Relaxed point defects in TlKGeTe5 (I4/mcm)

Each is one defect in a periodic cell, named by the atoms that it adds and removes. Nearby atoms may have rearranged, and its site needn't be the most stable one. Unless it was free, the lattice is the bulk crystal's, which may come from another functional.

Tl in place of one K atom (Ge6K5Te30Tl7, charge +2), relaxed in r2SCAN+rVV10:
48
Lattice="4.1862 4.1862 7.5363 -8.3724 8.3724 0 -12.5586 -4.1862 7.5363" pbc="T T T"
Te -5.662 1.492 2.112
Te -1.465 2.764 2.14
Te -6.904 5.689 2.116
Te -11.097 6.878 2.105
Tl -8.413 8.386 3.633
Ge -4.173 0.034 3.735
Ge -8.389 4.194 3.701
Tl -12.525 4.122 3.837
Tl -4.098 4.133 3.788
Ge -0.014 4.211 3.811
Te -5.732 6.85 5.181
Te -14.064 6.891 5.236
Te 1.45 2.636 5.337
Te -6.887 2.72 5.256
Te -9.805 5.696 5.327
Te -11.032 1.409 5.398
Te -2.674 1.438 5.369
Te -1.488 5.667 5.459
Te -4.186 0 7.532
K -8.323 0.051 7.512
Te -0.257 3.919 7.535
K -4.297 4.085 7.535
Te -8.382 4.191 7.521
K -12.476 4.262 7.518
Te -16.536 4.454 7.526
K -8.438 8.286 7.521
Te -4.265 8.349 7.457
Tl -4.427 12.301 7.475
Te -12.505 0.015 7.591
Te -15.277 2.72 9.633
Te -5.714 6.939 9.639
Te -6.96 2.662 9.71
Te -18.241 5.715 9.68
Te -14.059 6.933 9.681
Te -2.67 1.47 9.821
Te -9.87 5.636 9.788
Te -11.043 1.546 9.865
Ge -16.763 4.198 11.238
Tl -4.228 4.207 11.23
Ge -8.37 4.157 11.347
Tl -12.651 4.255 11.279
Ge -12.569 8.341 11.331
Tl -8.347 -0.014 11.363
Te -9.848 2.667 12.94
Te -15.302 5.643 12.91
Te -11.082 6.869 12.937
Te -5.687 1.438 12.961
K -12.568 4.213 15.061

Tl in place of one K atom (Ge6K5Te30Tl7, charge +1, atomic moments summing to 0.6 μB), relaxed in r2SCAN+rVV10:
48
Lattice="4.1862 4.1862 7.5363 -8.3724 8.3724 0 -12.5586 -4.1862 7.5363" pbc="T T T"
Te -5.693 1.488 2.135
Te -1.462 2.75 2.125
Te -11.105 6.872 2.106
Te -6.886 5.69 2.178
Ge -4.185 0.021 3.728
Ge -8.39 4.186 3.741
Tl -8.426 8.384 3.653
Tl -12.522 4.143 3.794
Tl -4.113 4.157 3.759
Ge -0.03 4.209 3.802
Te -14.066 6.877 5.247
Te -5.711 6.867 5.206
Te -6.881 2.707 5.295
Te 1.449 2.653 5.333
Te -11.057 1.442 5.382
Te -2.7 1.447 5.362
Te -9.836 5.677 5.358
Te -1.512 5.667 5.441
K -8.333 0.025 7.521
Te -4.189 0 7.534
Te -0.176 4.021 7.533
K -4.264 4.114 7.524
K -12.514 4.231 7.523
Te -8.381 4.193 7.525
Te -16.626 4.343 7.527
K -8.435 8.31 7.512
Te -4.238 8.366 7.485
Tl -4.413 12.243 7.473
Te -12.505 0.006 7.567
Te -15.247 2.721 9.644
Te -5.693 6.935 9.65
Te -6.933 2.682 9.689
Te -18.251 5.694 9.683
Te -14.044 6.921 9.686
Te -11.046 1.535 9.849
Te -2.684 1.494 9.811
Te -9.88 5.651 9.754
Ge -16.743 4.203 11.239
Tl -8.337 -0.017 11.346
Tl -12.627 4.224 11.302
Ge -8.368 4.172 11.315
Tl -4.242 4.198 11.266
Ge -12.572 8.356 11.333
Te -9.846 2.669 12.899
Te -15.287 5.656 12.914
Te -11.06 6.88 12.91
Te -5.688 1.448 12.959
K -12.565 4.206 15.062

Tl in place of one Ge atom (Ge5K6Te30Tl7, charge -1), relaxed in r2SCAN+rVV10:
48
Lattice="4.1862 4.1862 7.5363 -8.3724 8.3724 0 -12.5586 -4.1862 7.5363" pbc="T T T"
Te -1.641 2.594 1.86
Te -5.714 1.456 2.206
Te -11.086 6.873 2.158
Te -6.855 5.718 2.28
Tl -8.438 8.485 3.743
Tl -8.412 0.036 3.785
Ge -4.177 -0.005 3.756
Tl -12.501 4.163 3.792
Ge -8.365 4.204 3.808
Tl -4.051 4.154 3.76
Tl -0.102 4.154 3.754
Te -14.06 6.854 5.309
Te -5.689 6.867 5.272
Te -2.709 1.449 5.398
Te -11.043 1.461 5.38
Te -6.842 2.72 5.36
Te -9.841 5.677 5.423
Te 1.584 2.611 5.517
Te -1.626 5.747 5.627
Te -12.564 -0.01 7.502
K -8.367 0.023 7.536
Te -0.05 4.129 7.54
K -12.527 4.177 7.543
Te -8.303 4.25 7.53
K -8.347 8.38 7.535
Te -4.168 8.383 7.543
K -0.05 8.381 7.531
K -4.182 12.511 7.532
Te -16.754 4.175 7.552
K -4.2 4.194 7.55
Te -12.56 8.357 7.57
Te -10.971 1.58 9.606
Te -15.245 2.706 9.669
Te -6.827 2.74 9.654
Te -18.247 5.676 9.731
Te -9.832 5.718 9.708
Te -14.044 6.906 9.705
Te -5.646 6.948 9.698
Te -2.687 1.497 9.834
Tl -8.415 -0.012 11.297
Tl -12.589 4.109 11.307
Ge -16.723 4.188 11.282
Ge -8.321 4.211 11.256
Ge -12.584 8.354 11.355
Te -9.838 2.696 12.762
Te -15.254 5.647 12.905
Te -11.062 6.865 12.905
Te -5.695 1.454 12.964

Tl in place of one Te atom (Ge6K6Te29Tl7, charge +1), relaxed in r2SCAN+rVV10:
48
Lattice="4.1862 4.1862 7.5363 -8.3724 8.3724 0 -12.5586 -4.1862 7.5363" pbc="T T T"
Te -11.082 6.938 2.098
Te -5.757 1.487 2.158
Te -1.508 2.703 2.18
Te -6.896 5.721 2.267
Ge -4.229 0.005 3.69
Tl -4.178 4.184 3.72
Tl -12.497 4.177 3.776
Ge -8.379 4.2 3.819
Ge -0.028 4.208 3.776
Tl -8.41 8.391 3.772
Te -5.682 6.88 5.249
Te -2.761 1.48 5.311
Te 1.474 2.724 5.344
Te -14.067 6.872 5.26
Te -11.159 1.422 5.42
Te -6.873 2.717 5.378
Te -1.548 5.648 5.391
Te -9.838 5.707 5.402
K -8.281 0.042 7.541
Tl -13.022 0.348 7.549
K -4.221 4.184 7.541
Te -16.576 4.346 7.539
Te 0.051 4.297 7.508
K -12.461 4.375 7.535
K -8.366 8.409 7.542
Te -4.204 8.412 7.503
K -0.206 8.352 7.526
K -4.182 12.486 7.543
Te -8.337 4.27 7.557
Te -12.556 8.353 7.554
Te -15.201 2.717 9.601
Te -11.13 1.441 9.667
Te -6.926 2.725 9.687
Te -18.234 5.685 9.683
Te -5.661 6.928 9.718
Te -2.711 1.497 9.836
Te -9.881 5.688 9.759
Te -14.041 6.88 9.789
Ge -16.734 4.163 11.222
Tl -8.408 0.046 11.289
Tl -12.487 4.074 11.332
Ge -8.434 4.138 11.323
Tl -4.271 4.17 11.344
Ge -12.563 8.353 11.386
Te -15.26 5.658 12.809
Te -9.842 2.632 12.935
Te -5.69 1.442 12.984
Te -11.025 6.874 12.956

Tl in place of one Te atom (Ge6K6Te29Tl7, charge -1), relaxed in r2SCAN+rVV10:
48
Lattice="4.1862 4.1862 7.5363 -8.3724 8.3724 0 -12.5586 -4.1862 7.5363" pbc="T T T"
Te -1.413 2.677 2.094
Te -11.067 6.9 2.102
Te -5.711 1.476 2.192
Te -6.864 5.703 2.287
Ge -4.161 0.001 3.72
Tl -4.058 4.131 3.715
Tl -8.466 0.037 3.793
Tl -12.46 4.117 3.813
Ge -8.378 4.184 3.815
Tl -8.427 8.407 3.764
Te 1.498 2.698 5.311
Te -1.485 5.615 5.343
Te -14.054 6.867 5.251
Te -5.652 6.865 5.281
Te -2.701 1.445 5.394
Te -6.857 2.705 5.377
Te -9.843 5.676 5.42
Te -11.074 1.399 5.46
K -8.33 0.002 7.541
Te -16.788 4.207 7.521
K -4.195 4.187 7.537
Te -0.014 4.175 7.486
K -0.198 8.286 7.533
Te -12.55 8.353 7.529
K -8.345 8.36 7.543
Te -4.18 8.393 7.535
K -4.19 12.504 7.52
Tl -13.4 0.828 7.558
Te -8.367 4.207 7.595
K -12.485 4.371 7.569
Te -11.04 1.436 9.622
Te -15.258 2.742 9.616
Te -6.925 2.742 9.727
Te -18.275 5.704 9.741
Te -14.095 6.912 9.702
Te -5.653 6.927 9.693
Te -2.681 1.513 9.758
Te -9.864 5.687 9.788
Ge -12.528 -0.004 11.203
Tl -8.419 0.077 11.304
Tl -12.473 4.045 11.314
Ge -16.709 4.219 11.284
Ge -12.603 8.384 11.279
Ge -8.408 4.161 11.425
Te -5.7 1.473 12.914
Te -15.226 5.671 12.908
Te -11.098 6.918 12.865
Te -9.848 2.695 13.026

Ge in place of one K atom (Ge7K5Te30Tl6, charge +1), relaxed in r2SCAN+rVV10:
48
Lattice="4.1862 4.1862 7.5363 -8.3724 8.3724 0 -12.5586 -4.1862 7.5363" pbc="T T T"
Te -10.967 6.949 2.043
Te -1.347 2.679 2.105
Te -6.866 5.688 2.215
Te -5.747 1.558 2.252
Tl -8.304 8.337 3.615
Ge -4.104 0.031 3.724
Ge -8.332 4.147 3.746
Tl -4.074 4.168 3.735
Ge 0.024 4.19 3.816
Te -6.812 2.61 5.231
Te -13.99 6.844 5.182
Te -5.628 6.84 5.234
Te -11.054 1.492 5.352
Te -2.642 1.458 5.353
Te 1.538 2.683 5.407
Te -9.814 5.597 5.387
Te -1.539 5.725 5.397
Te -12.456 0.022 7.545
K -16.661 0.158 7.532
Te -16.711 4.107 7.514
Te -8.434 4.078 7.535
K -4.462 4.132 7.522
Te -0.627 4.12 7.544
K -12.578 4.174 7.53
Ge 2.049 4.54 7.487
K -8.317 8.252 7.462
Te -12.539 8.366 7.494
Te -4.228 8.425 7.516
K -8.391 -0.021 7.566
Te -9.834 5.646 9.619
Te -2.655 1.508 9.717
Te -6.906 2.652 9.728
Te -18.122 5.576 9.665
Te -14.002 6.944 9.671
Te -5.633 6.888 9.656
Te -15.087 2.662 9.756
Te -10.996 1.516 9.878
Tl -8.256 8.326 11.246
Tl -4.263 4.121 11.324
Ge -16.603 4.155 11.285
Ge -8.328 4.208 11.272
Tl -12.528 4.284 11.295
Ge -12.489 8.362 11.292
Tl -8.271 -0.073 11.457
Te -10.907 6.878 12.765
Te -9.81 2.718 12.869
Te -15.208 5.626 12.945
Te -5.6 1.368 12.996

Ge in place of one K atom (Ge7K5Te30Tl6, charge -1), loosely relaxed in r2SCAN+rVV10:
48
Lattice="4.1862 4.1862 7.5363 -8.3724 8.3724 0 -12.5586 -4.1862 7.5363" pbc="T T T"
Te -1.59 2.75 1.811
Te -11.113 6.895 2.145
Te -5.697 1.463 2.216
Te -6.795 5.703 2.354
Tl -8.475 8.532 3.444
Tl -3.982 4.202 3.711
Tl -8.408 -0.001 3.815
Ge -4.174 0.016 3.782
Ge -0.082 4.101 3.769
Tl -12.535 4.246 3.785
Ge -8.309 4.199 3.892
Te -5.678 6.927 5.216
Te -2.65 1.501 5.321
Te -11.01 1.574 5.267
Te -6.813 2.675 5.431
Te -9.82 5.697 5.425
Te -14.043 6.888 5.374
Te -1.554 5.734 5.52
Te 1.672 2.594 5.577
Ge -4.516 10.879 7.303
Te -12.562 0.098 7.529
K -4.148 4.082 7.522
Te -16.779 4.186 7.531
K -12.502 4.178 7.527
Te -0.008 4.189 7.499
K -8.44 8.388 7.478
K -8.479 0.087 7.572
Te -8.309 4.239 7.555
Te -4.07 8.17 7.608
Te -12.506 8.395 7.564
Te -15.207 2.773 9.655
Te -6.845 2.755 9.673
Te -18.25 5.74 9.664
Te -9.866 5.74 9.7
Te -14.033 6.992 9.654
Te -5.629 6.981 9.707
Te -11.102 1.577 9.781
Te -2.67 1.564 9.828
Ge -16.711 4.298 11.223
Tl -12.552 4.146 11.322
Ge -8.342 4.254 11.269
Ge -12.583 8.432 11.343
Tl -8.433 0.096 11.359
Te -9.825 2.759 12.838
Te -15.253 5.813 12.895
Te -11.061 6.922 12.88
Te -5.729 1.468 12.971
K -12.583 4.24 15.037

Ge in place of one K atom (Ge7K5Te30Tl6, charge -3), loosely relaxed in r2SCAN+rVV10:
48
Lattice="4.1862 4.1862 7.5363 -8.3724 8.3724 0 -12.5586 -4.1862 7.5363" pbc="T T T"
Te -10.3 6.986 1.495
Te -1.41 2.779 2.186
Te -5.531 1.326 2.286
Te -6.892 5.553 2.287
Tl -8.317 8.427 3.632
Ge -3.988 -0.408 3.788
Tl -8.353 -0.064 3.834
Ge -8.406 4.081 3.818
Tl -4.144 4.153 3.758
Ge -0.08 4.306 3.824
Te 1.548 2.729 5.226
Te -5.647 6.82 5.221
Te -11.109 1.557 5.33
Te -9.917 5.675 5.319
Te -6.877 2.606 5.374
Te -2.658 1.367 5.457
Te -1.62 5.672 5.485
Te -14.167 6.825 5.538
Ge 3.563 3.895 6.914
K -8.158 8.373 7.433
Te -12.463 0.028 7.519
Te -4.204 -0.004 7.534
K -4.19 4.114 7.534
K -12.691 4.183 7.513
Te -8.493 4.198 7.526
Te -4.116 8.15 7.539
K -0.08 8.363 7.55
K -8.488 -0.017 7.578
Te -16.654 4.173 7.626
Te 0.172 4.315 7.633
Te -15.184 2.492 9.434
Te -6.956 2.785 9.639
Te -9.97 5.749 9.612
Te -18.113 5.601 9.708
Te -2.701 1.542 9.787
Te -5.681 6.741 9.755
Te -14.115 6.971 9.772
Te -11.094 1.653 9.855
Ge -8.435 4.306 11.23
Tl -8.303 0.083 11.284
Tl -12.86 4.223 11.334
Tl -8.36 8.45 11.251
Ge -16.411 4.21 11.367
Ge -12.587 8.426 11.358
Te -9.873 2.798 12.824
Te -11.032 6.859 12.781
Te -5.69 1.489 12.99
Te -15.525 6.23 13.606

Ge in place of one K atom (Ge7K5Te30Tl6, charge +2, atomic moments summing to 0.6 μB), relaxed in r2SCAN+rVV10:
48
Lattice="4.1862 4.1862 7.5363 -8.3724 8.3724 0 -12.5586 -4.1862 7.5363" pbc="T T T"
Te -1.349 2.687 2.13
Te -10.968 6.955 2.057
Te -6.882 5.718 2.216
Te -5.768 1.566 2.266
Tl -8.327 8.344 3.619
Ge -4.122 0.035 3.713
Tl -4.096 4.192 3.725
Ge -8.326 4.153 3.757
Ge 0.044 4.188 3.836
Te -6.795 2.601 5.206
Te -13.983 6.832 5.171
Te -5.621 6.863 5.22
Te -2.659 1.459 5.345
Te -11.026 1.439 5.371
Te 1.56 2.669 5.401
Te -9.808 5.584 5.406
Te -1.547 5.696 5.392
K -16.701 0.179 7.531
Te -8.429 4.048 7.544
Te -16.695 4.093 7.499
K -4.467 4.106 7.526
K -12.579 4.219 7.52
Ge 2.042 4.521 7.469
Te -12.528 8.336 7.499
K -8.358 8.265 7.463
Te -4.227 8.47 7.499
K -8.335 -0.019 7.566
Te -12.603 0.127 7.568
Te -0.634 4.119 7.557
Te -18.112 5.584 9.627
Te -9.807 5.624 9.639
Te -2.645 1.503 9.713
Te -6.886 2.633 9.738
Te -15.071 2.668 9.75
Te -13.99 6.929 9.693
Te -5.589 6.872 9.658
Te -11.016 1.53 9.876
Ge -16.609 4.165 11.25
Tl -8.243 8.333 11.234
Tl -4.241 4.085 11.334
Ge -8.309 4.179 11.281
Tl -12.528 4.266 11.312
Ge -12.475 8.364 11.292
Tl -8.275 -0.061 11.453
Te -10.884 6.879 12.747
Te -9.824 2.708 12.882
Te -15.227 5.658 12.926
Te -5.593 1.356 13.001

Ge in place of one Tl atom (Ge7K6Te30Tl5, charge +1), relaxed in r2SCAN+rVV10:
48
Lattice="4.1862 4.1862 7.5363 -8.3724 8.3724 0 -12.5586 -4.1862 7.5363" pbc="T T T"
Te -5.677 1.501 2.124
Te -1.458 2.58 2.168
Te -6.905 5.84 2.337
Te -10.914 7.032 2.251
Ge -4.236 0.021 3.749
Tl -4.197 4.24 3.74
Ge -0.025 4.123 3.777
Tl -12.495 4.174 3.827
Ge -8.367 4.256 3.824
Ge -8.946 8.628 3.761
Te 1.423 2.511 5.236
Te -5.734 6.91 5.235
Te -2.64 1.41 5.348
Te -6.85 2.713 5.33
Te -14.074 6.862 5.289
Te -11.139 1.396 5.424
Te -1.469 5.575 5.445
Te -9.792 5.783 5.443
Te -12.491 -0.177 7.519
K -8.384 -0.014 7.536
K -16.766 0.061 7.517
Te -16.73 4.225 7.516
K -12.499 4.205 7.545
Te 0.117 4.226 7.525
Te -8.281 4.321 7.55
K -4.244 4.262 7.54
Te -12.456 8.261 7.55
Te -4.151 8.379 7.532
K -8.244 8.395 7.59
Te -14.015 6.941 9.649
Te -15.241 2.706 9.651
Te -6.906 2.706 9.664
Te -18.291 5.631 9.681
Te -9.849 5.686 9.73
Te -5.644 6.995 9.725
Te -11.081 1.441 9.775
Te -2.65 1.514 9.79
Ge -16.742 4.177 11.237
Tl -8.358 -0.071 11.272
Ge -8.396 4.136 11.285
Tl -12.613 4.179 11.285
Tl -4.272 4.22 11.3
Ge -12.538 8.368 11.318
Te -9.907 2.602 12.797
Te -11.02 6.866 12.849
Te -5.662 1.449 12.929
Te -15.26 5.611 12.866
K -16.68 8.286 14.988

Ge in place of one Tl atom (Ge7K6Te30Tl5, charge -1), relaxed in r2SCAN+rVV10:
48
Lattice="4.1862 4.1862 7.5363 -8.3724 8.3724 0 -12.5586 -4.1862 7.5363" pbc="T T T"
Te -5.732 1.595 1.987
Te -10.893 6.941 2.073
Te -1.467 2.57 2.169
Te -6.886 5.778 2.344
Ge -4.227 0.035 3.728
Tl -4.134 4.094 3.743
Tl -8.39 0.025 3.771
Ge -0.013 4.09 3.769
Tl -12.558 4.213 3.813
Ge -8.352 4.193 3.835
Ge -9.052 8.133 3.833
Te 1.537 2.631 5.282
Te -5.706 6.86 5.267
Te -11.117 1.447 5.427
Te -2.428 1.364 5.441
Te -6.844 2.68 5.384
Te -1.478 5.6 5.36
Te -9.812 5.799 5.407
Te -14.116 6.826 5.389
Te -12.594 -0.145 7.521
K -8.427 -0.079 7.53
Te -16.833 4.245 7.525
K -12.604 4.212 7.533
K -4.143 4.231 7.527
Te -12.477 8.259 7.482
Te -4.189 8.378 7.527
Te 0.145 4.347 7.557
Te -8.217 4.4 7.57
K -8.175 8.473 7.558
Te -15.306 2.701 9.604
Te -6.905 2.75 9.635
Te -14.085 6.945 9.625
Te -11.112 1.445 9.726
Te -18.353 5.614 9.727
Te -9.852 5.734 9.692
Te -5.658 6.97 9.726
Te -2.678 1.493 9.811
Ge -16.765 4.164 11.247
Tl -12.648 4.188 11.248
Tl -8.385 -0.096 11.261
Ge -8.394 4.201 11.283
Ge -12.614 8.362 11.313
Te -9.912 2.629 12.759
Te -5.764 1.488 12.884
Te -15.266 5.609 12.867
Te -11.096 6.84 12.854
K -12.554 4.209 15.034
K -16.666 8.309 15.041

Ge in place of one Te atom (Ge7K6Te29Tl6, charge -2), relaxed in r2SCAN+rVV10:
48
Lattice="4.1862 4.1862 7.5363 -8.3724 8.3724 0 -12.5586 -4.1862 7.5363" pbc="T T T"
K -8.262 8.254 0.023
Te -1.401 2.553 1.954
Te -11.129 6.879 2.098
Te -5.809 1.469 2.239
Te -6.816 5.723 2.311
Tl -4.025 4.143 3.605
Ge -4.235 -0.015 3.714
Tl -12.476 4.127 3.838
Ge -8.355 4.21 3.828
Tl -8.384 8.366 3.751
Tl -8.55 0.106 3.874
Te -1.512 5.536 5.246
Te -14.132 6.856 5.247
Te 1.499 2.637 5.28
Te -5.617 6.888 5.274
Te -2.759 1.417 5.368
Te -6.863 2.74 5.44
Te -9.82 5.703 5.429
Te -11.181 1.502 5.706
Te -0.067 4.079 7.437
Te -4.277 0.012 7.527
Te -16.609 4.145 7.546
K -4.251 4.277 7.512
K -12.435 4.48 7.524
K -0.281 8.196 7.477
K -8.311 8.322 7.527
Te -4.167 8.423 7.497
K -8.355 0.022 7.592
Ge -12.916 0.324 7.67
Te -8.35 4.251 7.666
Te -14.713 2.158 8.82
Te -11.03 1.402 9.603
Te -14.179 6.92 9.703
Te -5.659 6.952 9.747
Te -2.776 1.542 9.785
Te -18.261 5.744 9.836
Te -6.969 2.81 9.852
Te -9.924 5.724 9.902
Ge -16.488 4.087 11.132
Ge -12.541 -0.11 11.15
Tl -12.665 3.981 11.216
Ge -12.67 8.375 11.291
Tl -8.433 0.083 11.384
Ge -8.465 4.226 11.565
Te -11.149 6.907 12.851
Te -5.677 1.437 13.02
Te -15.245 5.71 12.995
Te -9.945 2.748 13.185

Te in place of one K atom (Ge6K5Te31Tl6, charge +1), relaxed in r2SCAN+rVV10:
48
Lattice="4.1862 4.1862 7.5363 -8.3724 8.3724 0 -12.5586 -4.1862 7.5363" pbc="T T T"
Te -11.147 6.98 2.037
Te -1.555 2.742 2.085
Te -5.832 1.492 2.192
Te -6.921 5.619 2.214
Tl -8.518 8.455 3.594
Ge -4.273 0.021 3.699
Ge -4.342 8.382 3.704
Tl -4.234 4.048 3.756
Tl -12.519 4.202 3.761
Ge -8.447 4.17 3.79
Ge -0.15 4.194 3.762
Te -5.824 6.831 5.187
Te -2.769 1.436 5.326
Te -9.867 5.723 5.329
Te -1.683 5.684 5.285
Te -14.089 6.876 5.286
Te -11.083 1.433 5.372
Te -6.942 2.709 5.434
Te 1.383 2.767 5.365
Te -12.607 -0.015 7.525
Te -19.347 3.908 7.529
K -4.182 4.135 7.54
K -12.07 4.168 7.541
Te -0.043 4.218 7.503
Te -8.344 4.263 7.529
Te -15.489 4.525 7.541
Te -12.556 8.334 7.545
Te -4.331 8.304 7.515
K -0.072 8.269 7.507
K -8.43 8.406 7.491
K -8.443 0.075 7.567
Te -18.364 5.685 9.595
Te -15.28 2.743 9.681
Te -6.923 2.72 9.655
Te -14.017 6.849 9.676
Te -5.725 6.882 9.701
Te -11.137 1.525 9.816
Te -9.9 5.734 9.828
Te -2.774 1.483 9.943
Tl -12.625 4.165 11.341
Ge -8.399 4.184 11.296
Tl -4.279 4.24 11.318
Tl -8.461 -0.037 11.362
Ge -12.667 8.288 11.41
Te -9.863 2.623 12.821
Te -15.406 5.645 12.898
Te -5.901 1.392 12.983
Te -11.043 6.852 12.97

Te in place of one K atom (Ge6K5Te31Tl6, charge +3), loosely relaxed in r2SCAN+rVV10:
48
Lattice="4.1862 4.1862 7.5363 -8.3724 8.3724 0 -12.5586 -4.1862 7.5363" pbc="T T T"
Te -10.625 7.113 1.839
Te -1.412 2.72 2.113
Te -5.626 1.453 2.222
Te -6.91 5.567 2.319
Ge -3.983 -0.042 3.644
Tl -4.119 4.191 3.675
Tl -8.36 -0.1 3.817
Ge -0.115 4.223 3.836
Ge -8.376 4.1 3.905
Tl -8.349 8.303 3.893
Te -11.078 1.501 5.241
Te -13.896 6.84 5.179
Te -2.612 1.459 5.318
Te -5.656 6.797 5.251
Te -6.845 2.62 5.42
Te 1.449 2.778 5.361
Te -9.896 5.605 5.417
Te -1.638 5.578 5.505
K -8.583 0.032 7.536
K -16.643 0.106 7.539
Te -12.677 0.14 7.533
K -12.517 4.181 7.536
Te -16.471 4.425 7.459
Te -12.432 8.299 7.468
K -8.283 8.276 7.549
K -4.254 4.027 7.551
Te -8.469 4.061 7.565
Te -0.106 4.087 7.576
Te -4.039 8.118 7.615
Te -18.562 5.411 9.428
Te -2.648 1.55 9.721
Te -6.932 2.661 9.671
Te -15.26 2.898 9.715
Te -9.92 5.638 9.726
Te -13.994 6.95 9.671
Te -5.625 6.803 9.779
Te -11.207 1.622 9.893
Tl -8.274 8.456 11.148
Tl -8.532 -0.018 11.178
Ge -16.897 4.312 11.244
Ge -8.389 4.171 11.254
Ge -12.531 8.422 11.275
Tl -12.642 4.29 11.449
Te -9.839 2.657 12.828
Te -10.92 7.012 12.813
Te -5.766 1.369 12.95
Te -15.634 6.113 13.255
Te -16.509 8.179 15.001

Te in place of one K atom (Ge6K5Te31Tl6, charge -1), loosely relaxed in r2SCAN+rVV10:
48
Lattice="4.1862 4.1862 7.5363 -8.3724 8.3724 0 -12.5586 -4.1862 7.5363" pbc="T T T"
Te -11.026 6.879 2.032
Te -5.661 1.444 2.118
Te -1.569 2.762 2.15
Te -6.87 5.561 2.392
Tl -8.457 8.296 3.605
Ge -4.192 -0.123 3.656
Tl -4.206 4.144 3.822
Ge -0.11 4.175 3.807
Ge -8.402 4.046 3.858
Te -14.084 6.765 5.207
Te -5.654 6.934 5.218
Te -2.725 1.314 5.325
Te -11.087 1.41 5.334
Te 1.439 2.664 5.282
Te -6.869 2.554 5.396
Te -9.888 5.581 5.409
Te -1.563 5.668 5.461
K -8.256 8.301 7.422
Te -12.619 0.021 7.496
K -12.571 4.13 7.515
Te -8.364 4.139 7.527
K -4.222 4.125 7.515
Te -16.525 4.309 7.511
Te 0.14 4.31 7.506
Te -12.567 8.276 7.468
K -8.418 -0.01 7.591
K -16.669 0.123 7.58
Te -20.672 4.302 7.62
Te -4.103 8.429 7.593
Te -18.437 5.533 9.379
Te -2.623 1.47 9.639
Te -9.901 5.634 9.633
Te -6.927 2.651 9.661
Te -15.305 2.773 9.69
Te -5.628 6.826 9.663
Te -11.146 1.532 9.824
Te -14.041 6.881 9.755
Ge -8.394 4.174 11.226
Tl -8.273 8.33 11.21
Tl -4.198 4.141 11.26
Ge -16.751 4.46 11.27
Ge -12.485 8.374 11.252
Tl -8.396 -0.076 11.44
Tl -12.684 4.173 11.355
Te -5.542 1.501 12.843
Te -9.895 2.684 12.766
Te -10.958 6.884 12.806
Te -15.256 6.483 13.79

Te in place of one K atom (Ge6K5Te31Tl6, charge -3), relaxed in r2SCAN+rVV10:
48
Lattice="4.1862 4.1862 7.5363 -8.3724 8.3724 0 -12.5586 -4.1862 7.5363" pbc="T T T"
Te -1.478 2.817 2.037
Te -6.893 5.542 2.18
Te -5.691 1.335 2.252
Tl -8.28 8.51 3.411
Ge -4.138 -0.442 3.629
Tl -4.163 3.96 3.741
Ge -0.159 4.273 3.746
Tl -12.452 4.396 3.663
Ge -8.32 4.042 3.782
Tl -8.424 -0.058 3.877
Te -5.685 6.761 5.121
Te 1.326 2.752 5.226
Te -2.73 1.219 5.292
Te -11.111 1.635 5.334
Te -9.761 5.673 5.283
Te -6.854 2.579 5.447
Te -1.68 5.637 5.402
Te -14.213 6.811 5.528
K -8.228 8.415 7.355
Te -12.521 0.156 7.52
Te -8.383 4.207 7.53
Te 0.019 4.25 7.499
Te -4.168 8.137 7.514
Te -12.592 8.329 7.523
K -0.077 8.285 7.544
Te -16.74 4.099 7.585
K -4.166 4.074 7.559
K -12.575 4.292 7.557
Te -4.171 12.445 7.575
K -8.474 0.078 7.701
Te -6.307 11.285 9.062
Te -15.151 2.649 9.596
Te -9.901 5.823 9.626
Te -6.985 2.759 9.74
Te -5.676 6.777 9.717
Te -2.7 1.578 9.833
Te -18.02 5.701 9.755
Te -14.132 7.053 9.811
Te -11.074 1.623 9.886
Ge -16.596 4.107 11.265
Tl -12.647 4.331 11.337
Ge -8.442 4.344 11.267
Ge -12.589 8.474 11.395
Tl -8.404 -0.02 11.798
Te -11.017 6.926 12.846
Te -9.868 2.833 12.873
Te -15.309 5.566 13.016
Te -5.704 1.497 13.104

Te in place of one K atom (Ge6K5Te31Tl6, charge -2, atomic moments summing to 0.6 μB), loosely relaxed in r2SCAN+rVV10:
48
Lattice="4.1862 4.1862 7.5363 -8.3724 8.3724 0 -12.5586 -4.1862 7.5363" pbc="T T T"
Te -10.267 7.124 1.429
Te -1.53 2.789 2.075
Te -5.607 1.322 2.217
Te -6.884 5.533 2.32
Ge -4.07 -0.459 3.612
Tl -8.346 8.474 3.64
Tl -12.516 4.29 3.721
Ge -0.167 4.259 3.743
Tl -8.363 -0.046 3.823
Tl -4.201 4.019 3.78
Ge -8.385 4.058 3.856
Te 1.403 2.773 5.181
Te -5.698 6.801 5.222
Te -2.725 1.247 5.303
Te -11.116 1.566 5.342
Te -9.865 5.664 5.335
Te -6.87 2.584 5.44
Te -1.668 5.626 5.424
Te -14.184 6.794 5.428
K -8.245 8.461 7.434
Te -12.573 0.091 7.515
Te -8.403 4.21 7.54
K -12.655 4.266 7.546
Te 0.199 4.329 7.486
Te -12.576 8.292 7.483
K -4.157 4.077 7.554
Te -16.639 4.17 7.596
Te -4.129 8.139 7.579
K -0.093 8.372 7.572
K -8.477 0.033 7.662
Te -15.217 2.644 9.632
Te -9.942 5.75 9.648
Te -6.957 2.768 9.7
Te -18.141 5.646 9.722
Te -5.67 6.793 9.733
Te -2.683 1.528 9.783
Te -11.157 1.645 9.834
Te -14.115 6.988 9.777
Ge -16.629 4.197 11.343
Ge -8.437 4.302 11.257
Tl -12.749 4.273 11.382
Ge -12.57 8.42 11.356
Tl -8.451 0.086 11.493
Te -9.91 2.812 12.833
Te -11.011 6.888 12.834
Te -5.666 1.493 13.015
Te -15.449 5.9 13.239
Te -16.491 8.15 14.903
